Relaxed surfaces of NaMo2O5 (P-1)

Miller indices refer to the conventional cell with roughly a = 5.6 Å, b = 5.6 Å, c = 12.4 Å, alpha = 95.8°, beta = 99.5°, gamma = 90.6°. A slab's termination, or an adsorbate's site, needn't be the most stable one. Unless it was free, the lattice is the bulk crystal's, which may come from another functional.

A (001) slab (16 Mo, 8 Na and 40 O atoms), relaxed in r2SCAN:
64
Lattice="5.6056 0 0 -0.0291 11.2149 0 0 0 24.8724" pbc="T T F"
O 5.575 3.223 8.079
O 2.207 5.711 8.098
O 2.639 0.059 8.24
O 5.38 8.749 8.211
Na 5.303 6.053 8.349
Na 2.321 3.237 8.387
Na 5.198 0.163 8.453
Na 2.273 8.936 8.485
Mo 5.189 3.203 9.794
O 3.882 4.531 9.78
Mo 2.37 5.995 9.832
O 1.098 1.681 9.897
O 3.874 1.793 9.888
O 3.779 7.326 9.905
Mo 2.435 0.43 9.986
O 1.041 7.286 9.986
Mo 5.146 8.762 9.992
O 3.903 10.088 10.124
O 1.035 4.526 10.188
O 1.034 10.138 10.175
O 5.366 3.063 11.869
O 2.502 5.766 11.914
O 2.525 0.163 12.091
Mo 3.897 1.596 12.119
O 5.376 8.614 12.138
O 5.35 0.237 12.247
O 2.508 3.017 12.165
O 5.313 5.813 12.232
Mo 3.939 7.25 12.15
O 2.503 8.638 12.172
Mo 1.091 4.448 12.301
Mo 1.066 10.056 12.273
O 4.206 1.288 14.109
Mo 2.855 2.684 14.084
O 4.213 6.928 14.127
Mo 2.831 8.294 14.056
O 1.42 4.104 14.185
O 4.152 4.126 14.221
Mo 5.589 5.491 14.209
O 1.415 9.726 14.192
Mo 0.025 11.146 14.237
O 1.425 1.364 14.262
O 1.419 6.976 14.444
O 4.163 9.678 14.489
O 2.889 2.603 16.181
O 0.021 2.654 16.233
O 2.887 8.216 16.17
Mo 1.517 1.097 16.369
Mo 4.383 3.98 16.364
O 2.882 5.457 16.371
O 0.144 5.416 16.454
Mo 1.553 6.747 16.526
O 0.048 10.949 16.467
O 2.825 11.061 16.457
O 0.04 8.21 16.58
Mo 4.339 9.538 16.564
Na 4.361 1.362 17.903
Na 1.652 3.804 17.873
Na 4.225 6.685 18.01
Na 1.601 9.507 17.971
O 1.312 1.465 18.117
O 4.147 3.992 18.145
O 1.717 7.031 18.26
O 3.953 9.524 18.278
